Relaxed structures from a DFT study of the aqueous cleavage of the Si-N bond of Si(OH)2-NH in the ring Si(OH)2NH(SiH2NH)2 (a cluster model of silicon nitride) by water; 3 further explicit waters

They can include metastable forms and fragments. Learned potentials proposed many of the starting structures.

The reactants' complex (17 H, 3 N, 6 O and 3 Si atoms, singlet), relaxed in B3LYP-D4 in a continuum of water:
29
pbc="F F F"
O -1.394 1.667 0.019
Si -1.596 0.183 0.706
O -3.229 0.172 0.941
N -0.761 -0.026 2.191
Si 0.817 -0.639 2.54
N 1.247 -1.617 1.17
Si 0.075 -2.327 0.093
N -1.036 -1.071 -0.318
O 2.375 0.447 -0.665
O -1.235 1.649 -2.756
O 1.072 2.646 0.23
O 1.029 0.118 -3.049
H -0.484 2.071 0.125
H -3.628 -0.669 1.209
H -1.259 0.337 3.007
H 1.847 0.419 2.712
H 0.758 -1.402 3.814
H 2.122 -2.139 1.272
H -0.608 -3.48 0.738
H 0.754 -2.81 -1.132
H -1.269 -0.991 -1.309
H 0.182 0.625 -2.969
H 2.043 -0.261 -0.072
H -2.043 1.267 -3.129
H -1.39 1.678 -1.783
H 1.332 2.798 1.151
H 1.612 1.864 -0.068
H 1.909 0.298 -1.524
H 0.758 -0.807 -3.144

The products' complex (17 H, 3 N, 6 O and 3 Si atoms, singlet), relaxed in B3LYP-D4 in a continuum of water:
29
pbc="F F F"
O 0.582 0.651 0.804
Si 0.059 0.964 -0.716
O -1.425 0.221 -0.807
N 1.041 0.321 -1.959
Si 0.981 -1.232 -2.718
N 0.969 -2.495 -1.536
Si 1.961 -2.696 -0.143
N 1.241 -1.943 1.266
O -1.117 3.952 1.141
O -0.029 2.578 -0.909
O -1.181 1.702 2.701
O -3.201 0.332 1.342
H 1.817 0.914 -2.258
H -1.918 0.292 -1.639
H -1.177 3.214 1.802
H 2.171 -1.27 -3.605
H -0.24 -1.44 -3.535
H 0.321 -3.262 -1.729
H 2.175 -4.151 0.059
H 3.256 -2.004 -0.336
H 1.856 -1.906 2.084
H 0.356 -2.358 1.57
H -0.461 1.3 2.164
H -1.981 1.237 2.363
H -0.404 3.128 -0.168
H -0.518 4.603 1.539
H 0.834 -0.31 1.001
H -3.357 -0.569 1.661
H -2.61 0.227 0.562

A reactant or product on its own (11 H, 3 N, 3 O and 3 Si atoms, singlet), relaxed in B3LYP-D4 in a continuum of water:
20
pbc="F F F"
N 1.885 -1.33 -0.513
Si 0.36 -2.17 -0.699
N -0.886 -1.107 -1.226
Si -1.984 -0.158 -0.283
N -1.15 0.664 0.989
Si 0.243 1.653 0.912
O 1.665 0.878 1.11
O 0.148 2.342 -0.583
O 0.27 2.758 2.131
H 2.27 -0.94 -1.377
H 2.623 -1.888 -0.074
H 0.456 -3.279 -1.682
H 0.04 -2.703 0.646
H -1.035 -1.069 -2.237
H -2.655 0.755 -1.24
H -3.014 -0.978 0.405
H -1.481 0.443 1.93
H 1.782 0.06 0.534
H 0.955 2.718 -0.964
H -0.492 3.35 2.221
